Relaxed point defects in NiMnO2 (R-3m)

Each is one defect in a periodic cell, named by the atoms that it adds and removes. Nearby atoms may have rearranged, and its site needn't be the most stable one. Unless it was free, the lattice is the bulk crystal's, which may come from another functional.

One Ni vacancy (Mn24Ni23O48), relaxed in r2SCAN+U:
95
Lattice="0 3.5173 -9.8958 0 -10.5411 0.0039 -9.1784 15.8116 -0.0058" pbc="T T T"
Ni -1.523 0.883 -9.889
Ni -6.143 8.784 -9.894
Ni -6.127 14.069 -9.898
Ni -7.667 16.719 -9.898
O -1.552 -0.89 -8.72
O -0.008 1.636 -8.656
O -3.064 1.763 -8.732
O -4.612 4.396 -8.738
O -1.649 4.46 -8.656
O -6.121 7.037 -8.716
O -3.078 7.06 -8.716
O -9.173 12.305 -8.719
O -6.101 12.318 -8.728
O -7.645 14.925 -8.728
O -4.669 9.733 -8.631
O -7.417 9.804 -8.537
Mn -0.035 -5.324 -7.52
Mn -1.488 2.668 -7.531
Mn -7.703 7.9 -7.504
Mn -1.535 -2.644 -7.419
Mn -3.025 0.011 -7.419
Mn -0.002 -0.021 -7.399
Mn -4.573 2.668 -7.435
Mn -6.134 5.276 -7.426
Mn -3.084 5.293 -7.403
Mn -4.601 7.908 -7.412
Mn -6.103 10.556 -7.413
Mn -7.65 13.182 -7.432
O -4.732 0.803 -6.239
O -7.57 11.369 -6.205
O -1.502 -4.379 -6.103
O -3.061 -1.755 -6.111
O -0.007 -1.77 -6.101
O -1.557 0.884 -6.109
O -6.125 3.513 -6.124
O -3.072 3.491 -6.118
O -7.646 6.144 -6.113
O -4.592 6.161 -6.101
O -9.173 8.781 -6.146
O -6.109 8.771 -6.113
Ni -1.527 4.389 -4.971
Ni -6.156 7.012 -4.962
Ni -7.644 9.649 -4.974
Ni -4.59 9.666 -4.951
Ni -6.133 12.3 -4.958
Ni -3.047 -3.51 -4.939
Ni 0 -3.511 -4.946
Ni -1.536 -0.858 -4.923
Ni -3.023 1.778 -4.935
Ni 0 1.76 -4.948
Ni -7.653 4.401 -4.926
Ni -4.59 4.395 -4.949
O -3.071 0.022 -3.786
O -0.006 0.009 -3.752
O -4.588 2.629 -3.796
O -1.533 2.646 -3.785
O -6.108 5.299 -3.779
O -3.055 5.277 -3.774
O -7.622 7.906 -3.789
O -6.119 10.544 -3.787
O -9.173 10.56 -3.796
O -7.679 13.169 -3.794
O -1.614 -2.577 -3.69
O -4.449 7.987 -3.659
Mn 0.001 -7.001 -2.493
Mn -1.53 -4.392 -2.464
Mn -3.077 -1.767 -2.485
Mn -4.579 0.882 -2.486
Mn -6.096 3.497 -2.494
Mn -3.045 3.514 -2.471
Mn -4.606 6.122 -2.462
Mn -6.155 8.778 -2.478
Mn -7.645 11.433 -2.478
Mn -1.477 0.89 -2.394
Mn -7.691 6.122 -2.367
Mn -9.145 14.115 -2.377
O -1.762 -1.014 -1.361
O -4.508 -0.946 -1.269
O -1.535 -6.136 -1.169
O -3.078 -3.531 -1.167
O -0.007 -3.515 -1.178
O -6.101 1.729 -1.181
O -3.059 1.752 -1.182
O -7.53 4.33 -1.241
O -4.568 4.393 -1.16
O -6.115 7.027 -1.165
O -9.172 7.153 -1.242
O -7.627 9.679 -1.177
Ni -1.512 -7.93 0.001
Ni -3.053 -5.279 0.001
Ni -0.001 -5.27 0.002
Ni -3.036 0.006 -0.003
Ni -4.59 2.636 -0.001
Ni -7.657 7.906 -0.008
Ni -4.589 7.906 -0.003
